Relaxed structures from a DFT study of these cases:
- Al in place of one Mo atom in the top plane of the Mo(100) surface
- Al in place of one Mo atom 1.4 Å below the Mo(100) surface
- Al in place of one Mo atom 3.0 Å below the Mo(100) surface
- Al in place of one Mo atom 4.6 Å below the Mo(100) surface

They can include metastable forms, forms that only their symmetry keeps from distorting, and reference structures, such as a clean host or a free molecule. Many lattices were held, and may come from another functional. Learned potentials proposed many of the starting structures, and made any amorphous part.

A slab (56 Mo atoms), relaxed in rev-vdW-DF2 with the first 16 atoms held:
56
Lattice="8.9059 0 0 0 8.9059 0 0 0 22.9" pbc="T T F"
Mo 2.227 0 5.5
Mo 6.679 0 5.5
Mo 0 2.227 5.5
Mo 4.453 2.227 5.5
Mo 2.227 4.453 5.5
Mo 6.679 4.453 5.5
Mo 0 6.679 5.5
Mo 4.453 6.679 5.5
Mo 0 0 7.074
Mo 4.453 0 7.074
Mo 2.227 2.227 7.074
Mo 6.679 2.227 7.074
Mo 0 4.453 7.074
Mo 4.453 4.453 7.074
Mo 2.227 6.679 7.074
Mo 6.679 6.679 7.074
Mo 2.228 0 8.623
Mo 6.681 0 8.624
Mo 4.451 2.226 8.624
Mo 8.905 2.226 8.624
Mo 2.228 4.453 8.624
Mo 6.681 4.453 8.625
Mo 4.451 6.68 8.624
Mo 8.905 6.68 8.624
Mo 0.001 0 10.211
Mo 4.454 0 10.21
Mo 2.226 2.226 10.21
Mo 6.679 2.226 10.21
Mo 0.001 4.453 10.21
Mo 4.453 4.453 10.21
Mo 2.226 6.679 10.21
Mo 6.679 6.679 10.21
Mo 2.231 0 11.775
Mo 6.683 0 11.776
Mo 4.449 2.227 11.776
Mo 8.902 2.227 11.775
Mo 2.231 4.453 11.776
Mo 6.683 4.453 11.777
Mo 4.449 6.679 11.776
Mo 8.902 6.679 11.776
Mo 0.023 0 13.368
Mo 4.476 0 13.368
Mo 2.205 2.227 13.368
Mo 6.657 2.227 13.368
Mo 0.022 4.452 13.368
Mo 4.477 4.454 13.368
Mo 2.204 6.68 13.368
Mo 6.657 6.681 13.368
Mo 2.442 0.003 14.806
Mo 6.897 0.002 14.806
Mo 4.238 2.224 14.806
Mo 8.693 2.221 14.805
Mo 2.443 4.455 14.806
Mo 6.897 4.456 14.806
Mo 4.235 6.68 14.807
Mo 8.69 6.677 14.806

A slab (1 Al and 55 Mo atoms), relaxed in rev-vdW-DF2 with the first 16 atoms held:
56
Lattice="8.9059 0 0 0 8.9059 0 0 0 22.9" pbc="T T F"
Mo 2.227 0 5.5
Mo 6.679 0 5.5
Mo 0 2.227 5.5
Mo 4.453 2.227 5.5
Mo 2.227 4.453 5.5
Mo 6.679 4.453 5.5
Mo 0 6.679 5.5
Mo 4.453 6.679 5.5
Mo 0 0 7.074
Mo 4.453 0 7.074
Mo 2.227 2.227 7.074
Mo 6.679 2.227 7.074
Mo 0 4.453 7.074
Mo 4.453 4.453 7.074
Mo 2.227 6.679 7.074
Mo 6.679 6.679 7.074
Mo 2.226 0 8.618
Mo 6.68 0 8.618
Mo 0 2.226 8.618
Mo 4.453 2.227 8.624
Mo 2.226 4.453 8.618
Mo 6.679 4.453 8.618
Mo 0 6.679 8.624
Mo 4.453 6.68 8.639
Mo 2.229 2.226 10.218
Mo 6.677 2.226 10.218
Mo 0 4.455 10.218
Mo 4.453 4.46 10.215
Mo 2.234 6.679 10.215
Mo 6.672 6.679 10.215
Mo 0 8.903 10.218
Mo 4.453 8.898 10.215
Mo 2.224 0.002 11.76
Mo 6.682 0.002 11.76
Mo 0 2.226 11.762
Mo 4.453 2.226 11.757
Mo 2.225 4.451 11.76
Mo 6.681 4.451 11.76
Mo 0 6.68 11.757
Mo 4.453 6.679 11.82
Mo 0 0.005 13.403
Mo 4.453 0.023 13.365
Mo 2.222 2.226 13.401
Mo 6.685 2.226 13.402
Mo 0 4.448 13.401
Mo 4.453 4.429 13.366
Mo 2.203 6.68 13.366
Mo 6.703 6.68 13.365
Mo 0.001 2.229 14.759
Mo 4.453 2.228 14.759
Mo 2.247 4.473 14.757
Mo 6.657 4.475 14.757
Mo 0.001 6.681 14.759
Mo 2.25 8.882 14.758
Mo 6.654 8.88 14.758
Al 4.453 6.679 14.932

A slab (1 Al and 55 Mo atoms), relaxed in rev-vdW-DF2 with the first 16 atoms held:
56
Lattice="8.9059 0 0 0 8.9059 0 0 0 22.9" pbc="T T F"
Mo 2.227 0 5.5
Mo 6.679 0 5.5
Mo 0 2.227 5.5
Mo 4.453 2.227 5.5
Mo 2.227 4.453 5.5
Mo 6.679 4.453 5.5
Mo 0 6.679 5.5
Mo 4.453 6.679 5.5
Mo 0 0 7.074
Mo 4.453 0 7.074
Mo 2.227 2.227 7.074
Mo 6.679 2.227 7.074
Mo 0 4.453 7.074
Mo 4.453 4.453 7.074
Mo 2.227 6.679 7.074
Mo 6.679 6.679 7.074
Mo 2.226 0.007 8.618
Mo 6.679 0.003 8.629
Mo 0.007 2.227 8.618
Mo 4.446 2.227 8.618
Mo 2.226 4.446 8.618
Mo 6.679 4.45 8.629
Mo 0.003 6.68 8.629
Mo 4.45 6.679 8.629
Mo 0 -0.001 10.205
Mo 4.453 0 10.205
Mo 6.68 2.227 10.197
Mo -0.001 4.454 10.205
Mo 4.454 4.453 10.205
Mo 2.226 6.679 10.197
Mo 6.68 6.679 10.211
Mo 2.227 2.226 10.259
Mo 4.464 2.227 11.763
Mo 8.895 2.227 11.76
Mo 2.226 4.464 11.759
Mo 6.679 4.48 11.785
Mo 4.481 6.68 11.781
Mo 8.879 6.681 11.785
Mo 2.226 8.895 11.764
Mo 6.679 8.878 11.781
Mo 6.682 2.223 13.272
Mo 2.229 6.677 13.272
Mo 0.032 0.036 13.378
Mo 4.421 0.033 13.38
Mo 0.035 4.419 13.376
Mo 4.417 4.421 13.377
Mo 6.678 6.682 13.428
Al 2.227 2.225 13.5
Mo 6.67 0.146 14.79
Mo 6.669 4.285 14.798
Mo 0.167 6.694 14.798
Mo 4.305 6.689 14.791
Mo 4.751 2.243 14.857
Mo 8.619 2.242 14.854
Mo 2.213 4.739 14.854
Mo 2.215 8.607 14.857

A slab (1 Al and 55 Mo atoms), relaxed in rev-vdW-DF2 with the first 16 atoms held:
56
Lattice="8.9059 0 0 0 8.9059 0 0 0 22.9" pbc="T T F"
Mo 2.227 0 5.5
Mo 6.679 0 5.5
Mo 0 2.227 5.5
Mo 4.453 2.227 5.5
Mo 2.227 4.453 5.5
Mo 6.679 4.453 5.5
Mo 0 6.679 5.5
Mo 4.453 6.679 5.5
Mo 0 0 7.074
Mo 4.453 0 7.074
Mo 2.227 2.227 7.074
Mo 6.679 2.227 7.074
Mo 0 4.453 7.074
Mo 4.453 4.453 7.074
Mo 2.227 6.679 7.074
Mo 6.679 6.679 7.074
Mo 2.228 0 8.627
Mo 6.683 0 8.633
Mo -0.001 2.225 8.619
Mo 4.451 2.227 8.625
Mo 2.227 4.453 8.639
Mo -0.001 6.681 8.619
Mo 4.451 6.679 8.625
Mo 6.681 4.453 8.67
Mo 0.01 0 10.213
Mo 4.444 0 10.211
Mo 2.229 2.22 10.212
Mo 6.679 2.2 10.194
Mo 0.028 4.453 10.195
Mo 4.429 4.453 10.191
Mo 2.229 6.686 10.212
Mo 6.679 6.706 10.194
Al 6.691 4.453 11.75
Mo 2.224 0 11.781
Mo 6.69 0 11.763
Mo 4.467 2.237 11.773
Mo 8.886 2.246 11.754
Mo 2.23 4.453 11.78
Mo 4.466 6.669 11.772
Mo 8.886 6.659 11.754
Mo 0.002 0 13.388
Mo 4.483 0 13.366
Mo 2.197 2.228 13.369
Mo 6.685 2.205 13.378
Mo 0.022 4.453 13.388
Mo 4.46 4.453 13.362
Mo 2.198 6.678 13.371
Mo 6.684 6.701 13.377
Mo 6.763 4.452 14.694
Mo 2.458 0.002 14.817
Mo 4.223 2.208 14.812
Mo 8.819 2.206 14.768
Mo 2.453 4.452 14.83
Mo 4.225 6.697 14.81
Mo 8.816 6.694 14.769
Mo 6.787 8.904 14.796

A slab (1 Al and 55 Mo atoms), relaxed in rev-vdW-DF2 with the first 16 atoms held:
56
Lattice="8.9059 0 0 0 8.9059 0 0 0 22.9" pbc="T T F"
Mo 2.227 0 5.5
Mo 6.679 0 5.5
Mo 0 2.227 5.5
Mo 4.453 2.227 5.5
Mo 2.227 4.453 5.5
Mo 6.679 4.453 5.5
Mo 0 6.679 5.5
Mo 4.453 6.679 5.5
Mo 0 0 7.074
Mo 4.453 0 7.074
Mo 2.227 2.227 7.074
Mo 6.679 2.227 7.074
Mo 0 4.453 7.074
Mo 4.453 4.453 7.074
Mo 2.227 6.679 7.074
Mo 6.679 6.679 7.074
Mo 2.249 0 8.609
Mo 6.66 0 8.611
Mo 4.451 2.233 8.626
Mo 8.904 2.248 8.608
Mo 2.234 4.453 8.626
Mo 6.676 4.453 8.626
Mo 4.451 6.672 8.625
Mo 8.904 6.658 8.608
Al 0.003 0 10.209
Mo 4.457 0 10.205
Mo 2.201 2.204 10.202
Mo 6.699 2.205 10.205
Mo 4.455 4.453 10.211
Mo 8.904 4.453 10.211
Mo 2.201 6.702 10.202
Mo 6.699 6.7 10.205
Mo 2.267 0 11.783
Mo 6.671 0 11.795
Mo 4.45 2.233 11.768
Mo 8.9 2.262 11.789
Mo 2.24 4.453 11.761
Mo 6.676 4.453 11.776
Mo 8.9 6.644 11.789
Mo 4.45 6.673 11.767
Mo 0.027 0 13.302
Mo 4.469 0 13.355
Mo 2.209 2.228 13.365
Mo 6.647 2.234 13.367
Mo 0.036 4.453 13.371
Mo 4.465 4.453 13.373
Mo 2.21 6.678 13.366
Mo 6.646 6.673 13.367
Mo 2.423 0.002 14.803
Mo 6.963 0 14.812
Mo 4.249 2.2 14.796
Mo 8.671 2.19 14.81
Mo 2.415 4.454 14.789
Mo 6.913 4.455 14.809
Mo 4.25 6.705 14.796
Mo 8.671 6.717 14.81
